Relaxed structures from a DFT study of these cases:
- a 2-atom W cluster on monolayer 1T-PtSe2
- a single W adatom on monolayer 1T-PtSe2
- a 3-atom W cluster on monolayer 1T-PtSe2
- a 4-atom W cluster on monolayer 1T-PtSe2
- a 5-atom W cluster on monolayer 1T-PtSe2
- a 6-atom W cluster on monolayer 1T-PtSe2

They can include metastable forms and reference structures, such as a clean host or a free molecule. Learned potentials proposed many of the starting structures, and made any amorphous part.

A slab (Pt16Se32W5), relaxed in rev-vdW-DF2:
53
Lattice="14.8747 0 0 7.4374 12.8819 0 0 0 21.3984" pbc="T T F"
Se 7.434 8.467 1.797
Se 11.403 8.505 1.834
Se 13.083 5.399 1.948
Se 11.153 2.182 1.992
Se 14.979 2.44 1.95
Se 9.301 5.337 1.983
Se 18.365 8.452 1.996
Se 14.889 8.588 2.038
Se 20.433 11.832 1.964
Se 9.249 11.918 1.982
Se 7.392 2.144 2.105
Se 16.788 5.363 2.127
Se 13.007 11.807 2.094
Se 16.682 11.78 2.086
Se 3.694 2.164 2.207
Se 5.531 5.36 2.155
Pt 9.38 9.577 3.011
Pt 5.534 9.572 3.12
Pt 11.118 0.012 3.339
Pt 14.815 0.158 3.266
Pt 13.04 3.308 3.303
Pt 7.471 6.439 3.339
Pt 11.212 6.43 3.256
Pt 9.301 3.223 3.362
Pt 14.892 6.452 3.36
Pt 13.047 9.632 3.37
Pt 16.69 9.642 3.444
Pt 14.847 12.877 3.432
Pt 5.575 3.222 3.495
Pt 16.749 3.293 3.528
Pt 18.561 6.437 3.504
Pt 11.106 12.881 3.453
Se 7.511 10.378 4.388
Se 9.379 7.548 4.535
Se 9.289 1.089 4.715
Se 12.899 1.155 4.679
Se 7.488 4.324 4.731
Se 11.162 4.324 4.651
Se 14.828 4.355 4.742
Se 13.014 7.486 4.658
Se 11.014 10.657 4.663
Se 18.731 10.731 4.664
Se 1.781 1.01 4.836
Se 5.554 1.043 4.789
Se 16.686 7.516 4.789
Se 5.705 7.605 4.772
Se 14.846 10.739 4.779
Se 3.756 4.312 4.886
W 21.687 12.219 5.873
W 9.007 10.677 6.465
W 6.65 9.514 6.562
W 19.813 11.043 6.913
W 8.713 12.866 7.155

A slab (Pt16Se32W5, net moment 0.4 μB), relaxed in PBEsol:
53
Lattice="14.8016 0 0 7.4008 12.8186 0 0 0 21.2933" pbc="T T F"
Se 7.313 8.958 1.619
Se 9.139 5.125 1.848
Se 11.25 8.636 1.774
Se 13.138 5.23 1.915
Se 9.304 12.06 1.948
Se 14.854 2.127 2.041
Se 11.042 2.15 2.145
Se 5.417 5.084 2.069
Se 16.613 5.322 2.06
Se 14.824 8.527 2.107
Se 18.461 8.545 2.053
Se 20.354 11.821 2.091
Se 3.785 2.171 2.183
Se 12.983 11.79 2.196
Se 16.632 11.768 2.188
Se 7.367 2.135 2.322
Pt 7.261 6.507 2.73
Pt 9.291 9.78 2.928
Pt 11.148 6.396 2.958
Pt 12.986 3.193 3.329
Pt 18.453 6.346 3.332
Pt 20.37 9.664 3.294
Pt 0.033 0.046 3.372
Pt 11.103 0.013 3.445
Pt 1.859 3.201 3.383
Pt 14.812 6.363 3.38
Pt 12.948 9.592 3.378
Pt 16.654 9.596 3.425
Pt 3.712 0.035 3.466
Pt 9.218 3.226 3.527
Pt 5.537 3.159 3.643
Pt 14.81 12.799 3.556
Se 9.149 7.518 3.852
Se 5.596 7.421 4.411
Se 11.147 4.421 4.575
Se 12.85 7.404 4.621
Se 7.519 10.61 4.585
Se 1.85 1.089 4.719
Se 12.972 1.087 4.7
Se 14.8 4.24 4.664
Se 16.651 7.452 4.698
Se 11.002 10.562 4.66
Se 18.535 10.652 4.7
Se 9.288 1.06 4.826
Se 3.63 4.303 4.759
Se 14.789 10.602 4.757
Se 5.543 0.978 4.906
Se 7.464 4.062 5.196
W 7.652 6.613 5.636
W 10.58 6.767 5.773
W 9.349 8.936 5.835
W 9.164 5.244 7.023
W 8.584 7.479 7.675

A slab (Pt16Se32W5, net moment 0.1 μB), relaxed in rev-vdW-DF2:
53
Lattice="14.8747 0 0 7.4374 12.8819 0 0 0 21.3984" pbc="T T F"
Se 7.364 9.036 1.596
Se 9.147 5.153 1.835
Se 11.311 8.681 1.772
Se 13.209 5.271 1.901
Se 9.351 12.103 1.933
Se 14.933 2.134 2.008
Se 5.434 5.119 2.046
Se 16.695 5.363 2.049
Se 18.547 8.584 2.037
Se 11.098 2.154 2.111
Se 14.9 8.566 2.101
Se 20.452 11.882 2.055
Se 3.799 2.172 2.159
Se 13.044 11.839 2.187
Se 16.707 11.821 2.173
Se 7.4 2.133 2.294
Pt 7.288 6.494 2.828
Pt 11.215 6.439 2.973
Pt 9.337 9.83 2.954
Pt 13.054 3.206 3.323
Pt 20.473 9.718 3.294
Pt 11.159 0.01 3.446
Pt 0.031 0.052 3.372
Pt 1.868 3.219 3.389
Pt 14.887 6.392 3.408
Pt 18.545 6.379 3.354
Pt 13.016 9.633 3.405
Pt 16.737 9.643 3.447
Pt 3.724 0.03 3.478
Pt 9.255 3.238 3.526
Pt 5.56 3.171 3.637
Pt 14.881 12.86 3.573
Se 9.199 7.561 3.896
Se 5.61 7.477 4.487
Se 11.202 4.435 4.593
Se 7.543 10.678 4.629
Se 13.033 1.095 4.73
Se 14.871 4.25 4.704
Se 12.959 7.46 4.738
Se 11.065 10.607 4.743
Se 18.634 10.705 4.744
Se 1.854 1.094 4.755
Se 3.651 4.319 4.804
Se 16.74 7.491 4.756
Se 14.864 10.654 4.818
Se 5.563 0.99 4.943
Se 9.341 1.069 4.862
Se 7.502 4.076 5.255
W 7.699 6.664 5.754
W 10.652 6.837 5.817
W 9.375 8.979 5.926
W 9.25 5.263 7.057
W 8.653 7.497 7.79

A slab (Pt16Se32W6), relaxed in r2SCAN+rVV10:
54
Lattice="14.7368 0 0 7.3684 12.7624 0 0 0 21.2" pbc="T T F"
Se 8.866 11.571 1.65
Se 11.075 8.434 1.772
Se 7.167 8.423 1.89
Se 14.884 8.466 1.946
Se 14.739 2.143 1.991
Se 9.188 5.294 2.02
Se 12.925 5.311 1.991
Se 16.589 5.35 2.016
Se 18.403 8.453 2.009
Se 20.159 11.655 1.993
Se 13.012 11.829 1.995
Se 11.043 2.126 2.066
Se 3.774 2.155 2.133
Se 5.498 5.315 2.054
Se 16.569 11.699 2.078
Se 7.391 2.141 2.169
Pt 9.098 9.479 3.028
Pt 12.959 9.553 3.114
Pt 10.948 12.696 3.172
Pt 22.041 12.742 3.249
Pt 12.914 3.2 3.345
Pt 16.592 3.232 3.345
Pt 7.338 6.378 3.342
Pt 11.063 6.395 3.264
Pt 14.758 6.384 3.339
Pt 20.208 9.547 3.35
Pt 11.045 -0.001 3.394
Pt 9.243 3.219 3.428
Pt 18.407 6.374 3.385
Pt 16.604 9.56 3.382
Pt 7.429 0.039 3.485
Pt 5.571 3.243 3.495
Se 10.989 10.45 4.147
Se 1.752 1.05 4.542
Se 9.242 7.508 4.57
Se 12.867 7.523 4.568
Se 7.462 10.632 4.619
Se 12.925 1.07 4.686
Se 3.66 4.272 4.746
Se 11.107 4.32 4.675
Se 14.737 4.263 4.681
Se 5.522 7.44 4.696
Se 16.574 7.439 4.702
Se 18.421 10.638 4.726
Se 9.289 1.104 4.799
Se 7.438 4.333 4.777
Se 14.627 10.627 4.753
Se 5.884 1.223 5.05
W 11.252 12.52 5.874
W 11.056 10.059 6.55
W 8.928 11.219 6.706
W 1.982 0.702 6.968
W 13.285 11.012 6.955
W 5.632 0.481 7.413

A slab (Pt16Se32W6, net moment 2 μB), relaxed in r2SCAN+rVV10:
54
Lattice="14.7368 0 0 7.3684 12.7624 0 0 0 21.2" pbc="T T F"
Se 14.74 8.384 1.798
Se 12.788 11.764 1.798
Se 16.682 11.759 1.807
Se 7.364 2.38 1.9
Se 10.841 8.386 1.911
Se 18.638 8.378 1.9
Se 5.536 5.323 2.045
Se 9.202 5.349 2.038
Se 7.391 8.485 2.038
Se 11.054 2.148 2.071
Se 14.74 2.129 2.112
Se 3.681 2.176 2.078
Se 12.874 5.307 2.081
Se 16.62 5.29 2.078
Se 9.191 11.686 2.08
Se 20.282 11.689 2.071
Pt 7.365 0.113 3.015
Pt 12.806 9.52 3.006
Pt 16.675 9.512 3.015
Pt 1.847 3.194 3.438
Pt 5.543 3.227 3.389
Pt 9.195 3.227 3.371
Pt 12.888 3.192 3.424
Pt 3.724 6.378 3.389
Pt 7.368 6.381 3.374
Pt 11.016 6.384 3.387
Pt 14.734 6.396 3.359
Pt 5.55 9.54 3.37
Pt 9.194 9.539 3.387
Pt 7.366 12.756 3.424
Pt 11.064 12.752 3.359
Pt 18.406 12.754 3.358
Se 14.726 10.629 4.106
Se 1.868 1.044 4.741
Se 5.612 0.999 4.665
Se 9.112 1.002 4.666
Se 12.864 1.045 4.735
Se 7.373 4.269 4.72
Se 11.04 4.256 4.746
Se 14.733 4.287 4.741
Se 5.541 7.442 4.719
Se 9.197 7.437 4.724
Se 12.893 7.565 4.676
Se 16.566 7.551 4.665
Se 7.364 10.624 4.746
Se 11.155 10.573 4.676
Se 18.318 10.581 4.666
Se 3.694 4.26 4.765
W 13.285 9.798 5.91
W 16.163 9.821 5.92
W 14.745 12.278 5.919
W 14.713 9.211 7.908
W 13.493 11.327 7.908
W 15.95 11.335 7.911

A slab (Pt16Se32W6, net moment 2 μB), relaxed in r2SCAN+rVV10:
54
Lattice="14.7368 0 0 7.3684 12.7624 0 0 0 21.2" pbc="T T F"
Se 5.501 5.339 1.936
Se 16.604 5.338 1.936
Se 7.222 8.496 1.937
Se 11.053 8.486 1.881
Se 14.883 8.496 1.936
Se 8.88 11.678 1.917
Se 13.227 11.677 1.915
Se 3.683 2.202 1.978
Se 9.197 5.301 1.982
Se 12.908 5.301 1.982
Se 18.421 8.551 2.046
Se 7.399 2.121 2.084
Se 11.053 2.117 2.099
Se 14.705 2.122 2.084
Se 16.648 11.691 2.095
Se 20.195 11.691 2.095
Pt 11.053 12.554 2.325
Pt 9.127 9.507 3.217
Pt 12.979 9.507 3.217
Pt 5.525 3.237 3.333
Pt 16.58 3.238 3.334
Pt 7.337 6.375 3.285
Pt 11.053 6.383 3.279
Pt 14.768 6.375 3.284
Pt 18.421 6.386 3.305
Pt 7.47 0.031 3.443
Pt 14.635 0.032 3.444
Pt 9.219 3.222 3.393
Pt 12.886 3.222 3.393
Pt 16.623 9.559 3.4
Pt 20.219 9.559 3.401
Pt 11.053 0.02 3.467
Se 11.053 10.186 4.544
Se 3.684 4.282 4.641
Se 9.191 7.418 4.595
Se 12.915 7.418 4.595
Se 7.372 4.312 4.678
Se 11.053 4.325 4.686
Se 14.733 4.313 4.678
Se 5.522 7.406 4.667
Se 16.583 7.406 4.667
Se 7.42 10.619 4.724
Se 14.686 10.618 4.722
Se 9.261 1.144 4.809
Se 12.844 1.144 4.809
Se 1.66 1.247 4.803
Se 5.706 1.246 4.803
Se 18.421 10.638 4.785
W 11.05 12.535 5.262
W 9.057 11.451 6.713
W 13.046 11.452 6.713
W 11.051 10.207 7.007
W 2.424 0.815 7.227
W 4.941 0.816 7.226

A slab (Pt16Se32W6), relaxed in r2SCAN+rVV10:
54
Lattice="14.7368 0 0 7.3684 12.7624 0 0 0 21.2" pbc="T T F"
Se 3.705 2.14 1.932
Se 7.347 2.14 1.932
Se 5.525 5.574 1.879
Se 12.896 11.538 1.913
Se 9.079 11.625 1.91
Se 16.711 11.624 1.91
Se 11.054 2.161 2.001
Se 14.735 2.16 2
Se 9.2 5.386 2.04
Se 16.59 5.386 2.041
Se 7.357 8.464 1.988
Se 18.432 8.463 1.988
Se 20.264 11.681 1.959
Se 12.895 5.368 2.076
Se 11.041 8.539 2.117
Se 14.748 8.54 2.119
Pt 10.969 12.688 3.141
Pt 14.82 12.688 3.142
Pt 5.526 3.256 3.202
Pt 1.855 3.207 3.3
Pt 9.197 3.207 3.3
Pt 5.526 9.568 3.298
Pt 18.457 12.758 3.306
Pt 22.07 12.758 3.306
Pt 12.895 3.209 3.352
Pt 3.703 6.411 3.379
Pt 7.348 6.41 3.377
Pt 11.044 6.407 3.413
Pt 14.745 6.407 3.413
Pt 9.145 9.572 3.36
Pt 16.644 9.572 3.361
Pt 12.895 9.578 3.452
Se 5.527 0.58 4.463
Se 1.884 1.087 4.558
Se 9.169 1.087 4.559
Se 12.895 1.077 4.666
Se 3.755 4.201 4.678
Se 7.297 4.202 4.679
Se 11.03 4.242 4.677
Se 14.759 4.242 4.677
Se 5.527 7.487 4.689
Se 9.187 7.46 4.737
Se 16.601 7.461 4.738
Se 7.319 10.652 4.652
Se 18.471 10.652 4.653
Se 12.894 7.456 4.769
Se 10.924 10.725 4.764
Se 14.866 10.726 4.765
W 5.528 2.375 6.012
W 3.166 1.415 6.642
W 7.886 1.418 6.642
W 12.896 12.76 6.841
W 10.617 11.942 7.036
W 15.173 11.943 7.037

A slab (Pt16Se32W6, net moment 0.5 μB), relaxed in r2SCAN+rVV10:
54
Lattice="14.7368 0 0 7.3684 12.7624 0 0 0 21.2" pbc="T T F"
Se 14.738 8.384 1.801
Se 12.787 11.762 1.801
Se 16.688 11.762 1.803
Se 7.368 2.356 1.916
Se 10.854 8.394 1.914
Se 18.619 8.393 1.916
Se 5.541 5.326 2.035
Se 9.192 5.326 2.031
Se 7.367 8.489 2.031
Se 14.737 2.127 2.117
Se 3.684 2.16 2.078
Se 11.053 2.16 2.078
Se 12.867 5.301 2.077
Se 16.607 5.301 2.079
Se 9.182 11.684 2.077
Se 20.292 11.682 2.078
Pt 7.369 0.095 3.013
Pt 12.812 9.524 3.008
Pt 16.661 9.525 3.013
Pt 1.848 3.194 3.433
Pt 5.543 3.227 3.381
Pt 9.194 3.228 3.38
Pt 12.889 3.194 3.432
Pt 3.724 6.377 3.381
Pt 7.367 6.381 3.366
Pt 11.012 6.377 3.379
Pt 14.736 6.397 3.364
Pt 5.551 9.539 3.38
Pt 9.187 9.539 3.379
Pt 7.368 12.756 3.432
Pt 11.066 12.754 3.364
Pt 18.408 12.755 3.364
Se 14.736 10.635 4.138
Se 1.871 1.046 4.741
Se 5.633 1.001 4.659
Se 9.106 1.004 4.662
Se 12.865 1.046 4.741
Se 7.369 4.271 4.72
Se 11.04 4.263 4.749
Se 14.736 4.288 4.741
Se 5.541 7.437 4.72
Se 9.196 7.436 4.717
Se 12.894 7.568 4.658
Se 16.578 7.568 4.659
Se 7.369 10.62 4.75
Se 11.159 10.573 4.658
Se 18.317 10.574 4.662
Se 3.697 4.261 4.751
W 13.286 9.797 5.911
W 16.187 9.804 5.918
W 14.742 12.307 5.918
W 14.73 9.216 7.89
W 13.504 11.34 7.89
W 15.967 11.346 7.889

A slab (Pt16Se32W6), relaxed in r2SCAN+rVV10:
54
Lattice="14.7368 0 0 7.3684 12.7624 0 0 0 21.2" pbc="T T F"
Se 9.564 11.988 1.048
Se 20.093 11.79 1.369
Se 16.352 11.312 1.615
Se 7.36 8.175 1.749
Se 18.266 8.322 1.833
Se 12.993 11.292 1.76
Se 7.377 2.169 1.854
Se 3.541 2.6 1.905
Se 11.277 8.252 1.872
Pt 9.265 9.654 1.915
Se 11.251 2.403 2.039
Se 14.484 8.3 1.989
Se 14.756 2.486 2.094
Se 9.191 5.344 2.106
Se 5.536 5.428 2.111
Pt 4.128 0.306 2.219
Se 12.875 5.245 2.189
Se 16.566 5.353 2.206
Pt 14.765 0.066 2.318
Pt 10.666 0.12 2.367
Pt 14.715 12.612 3.021
Pt 16.404 9.398 3.126
W 6.867 10.267 3.051
Pt 9.233 3.183 3.306
Pt 5.538 3.251 3.276
Pt 12.825 9.468 3.405
Pt 7.386 6.335 3.483
Pt 11.029 6.335 3.461
Pt 14.692 6.354 3.504
Pt 18.425 6.416 3.478
Pt 12.946 3.242 3.638
Pt 16.604 3.291 3.583
W 9.518 11.832 3.569
Pt 18.966 9.509 3.784
W 19.944 11.982 3.966
Se 5.452 0.948 4.205
Se 9.276 0.866 4.222
Se 14.758 10.61 4.524
Se 7.388 4.124 4.702
Se 10.953 4.215 4.84
Se 3.823 4.295 4.814
Se 12.831 7.394 4.831
Se 16.542 7.499 4.75
W 8.689 9.72 4.751
Se 9.222 7.241 4.929
Se 2.052 1.2 5.014
Se 14.782 4.313 4.98
Se 5.647 7.303 5.045
Se 11.175 10.576 5.008
W 7.533 12.363 5.074
Se 13.05 1.312 5.289
W 6.261 9.716 5.498
Se 18.707 10.826 5.845
Se 7.905 10.815 7.006

A slab (Pt16Se32W6), relaxed in PBEsol:
54
Lattice="14.8016 0 0 7.4008 12.8186 0 0 0 21.2933" pbc="T T F"
Se 3.711 2.158 1.945
Se 7.39 2.158 1.945
Se 12.952 11.568 1.934
Se 9.11 11.666 1.943
Se 16.793 11.666 1.943
Se 11.102 2.169 2.042
Se 14.8 2.169 2.042
Se 5.551 5.586 1.956
Se 7.387 8.491 2.044
Se 18.516 8.491 2.044
Se 20.353 11.718 1.997
Se 9.238 5.419 2.099
Se 12.952 5.399 2.129
Se 16.665 5.419 2.099
Se 11.106 8.585 2.182
Se 14.797 8.585 2.181
Pt 11.012 12.747 3.119
Pt 14.891 12.746 3.119
Pt 5.551 3.259 3.189
Pt 1.865 3.223 3.311
Pt 9.236 3.223 3.311
Pt 5.551 9.608 3.32
Pt 18.538 12.813 3.317
Pt 22.167 12.813 3.317
Pt 12.951 3.224 3.363
Pt 3.719 6.435 3.421
Pt 7.382 6.435 3.421
Pt 11.095 6.439 3.443
Pt 14.808 6.439 3.443
Pt 9.189 9.614 3.379
Pt 16.714 9.614 3.379
Pt 12.951 9.632 3.494
Se 5.551 0.586 4.415
Se 1.903 1.088 4.531
Se 9.198 1.088 4.531
Se 12.951 1.081 4.644
Se 7.352 10.698 4.638
Se 18.551 10.698 4.638
Se 3.785 4.2 4.662
Se 7.316 4.199 4.662
Se 11.078 4.258 4.661
Se 14.825 4.258 4.661
Se 5.551 7.524 4.701
Se 9.23 7.498 4.736
Se 16.673 7.498 4.736
Se 10.978 10.804 4.735
Se 14.925 10.804 4.735
Se 12.951 7.49 4.773
W 5.551 2.39 5.96
W 3.202 1.436 6.585
W 7.899 1.438 6.584
W 5.551 0.016 6.802
W 10.673 12.025 6.987
W 15.229 12.026 6.987

A slab (Pt16Se32W6), relaxed in rev-vdW-DF2:
54
Lattice="14.8747 0 0 7.4374 12.8819 0 0 0 21.3984" pbc="T T F"
Se 5.577 5.607 1.928
Se 13.016 11.633 1.926
Se 9.16 11.729 1.93
Se 16.871 11.729 1.93
Se 3.739 2.17 1.955
Se 7.417 2.17 1.955
Se 11.159 2.185 2.032
Se 14.871 2.184 2.032
Se 7.425 8.534 2.012
Se 18.606 8.533 2.012
Se 20.453 11.776 1.971
Se 9.289 5.44 2.077
Se 13.015 5.42 2.114
Se 16.743 5.441 2.077
Se 11.151 8.623 2.156
Se 14.88 8.623 2.156
Pt 5.578 3.273 3.242
Pt 11.063 12.808 3.153
Pt 14.968 12.807 3.153
Pt 1.873 3.242 3.332
Pt 9.282 3.242 3.333
Pt 5.578 9.655 3.322
Pt 18.631 12.876 3.329
Pt 22.274 12.875 3.331
Pt 13.015 3.241 3.391
Pt 3.738 6.468 3.42
Pt 7.418 6.467 3.418
Pt 9.23 9.661 3.39
Pt 16.801 9.661 3.39
Pt 11.149 6.47 3.454
Pt 14.881 6.47 3.454
Pt 13.015 9.673 3.491
Se 5.578 0.583 4.469
Se 1.906 1.104 4.594
Se 9.25 1.103 4.594
Se 13.015 1.081 4.696
Se 3.792 4.235 4.721
Se 7.364 4.236 4.721
Se 11.131 4.285 4.715
Se 14.899 4.285 4.715
Se 5.579 7.56 4.73
Se 7.382 10.747 4.676
Se 18.649 10.748 4.676
Se 9.27 7.533 4.774
Se 13.016 7.532 4.814
Se 16.76 7.533 4.774
Se 11.029 10.84 4.791
Se 15.002 10.84 4.792
W 5.579 2.384 6.043
W 3.212 1.429 6.675
W 7.944 1.431 6.674
W 13.016 12.879 6.872
W 10.725 12.069 7.074
W 15.305 12.07 7.074

A slab (Pt16Se32W6, net moment 0.5 μB), relaxed in PBEsol:
54
Lattice="14.8016 0 0 7.4008 12.8186 0 0 0 21.2933" pbc="T T F"
Se 14.802 8.402 1.811
Se 12.827 11.823 1.811
Se 16.777 11.822 1.812
Se 7.401 2.384 1.964
Se 10.886 8.422 1.963
Se 18.717 8.422 1.964
Se 3.703 2.172 2.133
Se 11.098 2.172 2.133
Se 12.92 5.326 2.133
Se 16.684 5.326 2.133
Se 5.57 5.353 2.096
Se 9.23 5.352 2.095
Se 7.4 8.522 2.095
Se 9.222 11.731 2.133
Se 20.382 11.73 2.133
Se 14.802 2.136 2.169
Pt 7.401 0.097 2.983
Pt 12.867 9.566 2.981
Pt 16.736 9.566 2.983
Pt 5.567 3.241 3.413
Pt 9.234 3.241 3.413
Pt 3.74 6.406 3.413
Pt 7.401 6.409 3.403
Pt 11.061 6.406 3.412
Pt 14.802 6.427 3.377
Pt 5.574 9.581 3.413
Pt 9.228 9.581 3.412
Pt 11.116 12.81 3.377
Pt 18.487 12.81 3.377
Pt 1.856 3.208 3.456
Pt 12.946 3.208 3.456
Pt 7.401 12.812 3.456
Se 14.801 10.682 4.072
Se 5.671 0.986 4.623
Se 9.13 0.987 4.625
Se 12.962 7.623 4.623
Se 16.641 7.623 4.623
Se 11.232 10.618 4.623
Se 18.372 10.618 4.625
Se 12.92 1.05 4.73
Se 1.882 1.05 4.729
Se 3.71 4.279 4.749
Se 7.401 4.289 4.726
Se 11.091 4.279 4.749
Se 14.802 4.309 4.729
Se 5.564 7.47 4.726
Se 9.237 7.47 4.725
Se 7.401 10.671 4.749
W 13.356 9.847 5.858
W 16.246 9.851 5.862
W 14.804 12.349 5.862
W 14.798 9.263 7.837
W 13.57 11.389 7.837
W 16.032 11.393 7.835

A slab (Pt16Se32W6, net moment 0.4 μB), relaxed in rev-vdW-DF2:
54
Lattice="14.8747 0 0 7.4374 12.8819 0 0 0 21.3984" pbc="T T F"
Se 14.875 8.452 1.813
Se 12.898 11.877 1.813
Se 16.852 11.877 1.814
Se 7.437 2.391 1.945
Se 10.945 8.466 1.944
Se 18.805 8.466 1.945
Se 3.719 2.181 2.114
Se 11.156 2.182 2.114
Se 5.597 5.378 2.066
Se 9.277 5.378 2.064
Se 12.986 5.35 2.114
Se 16.764 5.35 2.114
Se 7.437 8.565 2.064
Se 9.267 11.792 2.114
Se 20.483 11.791 2.114
Se 14.875 2.147 2.153
Pt 7.437 0.101 3.018
Pt 12.928 9.611 3.017
Pt 16.822 9.611 3.018
Pt 5.595 3.259 3.418
Pt 9.28 3.26 3.418
Pt 3.761 6.436 3.418
Pt 7.437 6.441 3.403
Pt 11.114 6.436 3.418
Pt 14.875 6.458 3.395
Pt 5.604 9.627 3.418
Pt 9.271 9.627 3.418
Pt 11.171 12.873 3.395
Pt 18.579 12.874 3.395
Pt 1.865 3.224 3.47
Pt 13.01 3.223 3.471
Pt 7.437 12.875 3.471
Se 14.874 10.735 4.135
Se 5.689 1.002 4.688
Se 9.186 1.003 4.69
Se 13.022 7.646 4.688
Se 16.727 7.646 4.688
Se 11.274 10.674 4.688
Se 18.477 10.674 4.69
Se 1.891 1.055 4.778
Se 12.984 1.055 4.779
Se 3.731 4.301 4.79
Se 7.437 4.313 4.761
Se 11.143 4.301 4.79
Se 14.875 4.33 4.778
Se 5.594 7.505 4.761
Se 9.28 7.505 4.76
Se 7.438 10.72 4.79
W 13.419 9.894 5.931
W 16.329 9.898 5.936
W 14.877 12.413 5.936
W 14.87 9.305 7.919
W 13.634 11.446 7.919
W 16.114 11.451 7.917
